Relaxed surfaces of ZrThSe6 (Pm)

Miller indices refer to the conventional cell with roughly a = 5.6 Å, b = 4.0 Å, c = 9.6 Å, beta = 97.4°. A slab's termination, or an adsorbate's site, needn't be the most stable one. Unless it was free, the lattice is the bulk crystal's, which may come from another functional.

A (001) slab (12 Se, 2 Th and 2 Zr atoms), relaxed in r2SCAN+rVV10 with the first 6 atoms held:
16
Lattice="3.9766 0 0 0 5.6091 0 0 0 31.7047" pbc="T T F"
Zr 0 4.814 12.745
Se 1.988 0.396 14.28
Se 1.988 3.667 14.339
Se 0 1.928 17.366
Se 0 5.163 17.534
Th 1.988 0.834 19.283
Se 0 3.139 7.826
Se 0 0.752 7.948
Th 1.988 2.011 9.713
Se 1.988 4.815 10.795
Se 0 2.021 11.876
Se 1.988 3.637 20.363
Se 0 0.839 21.443
Zr 0 3.636 22.31
Se 1.988 2.473 23.896
Se 1.988 4.819 23.87
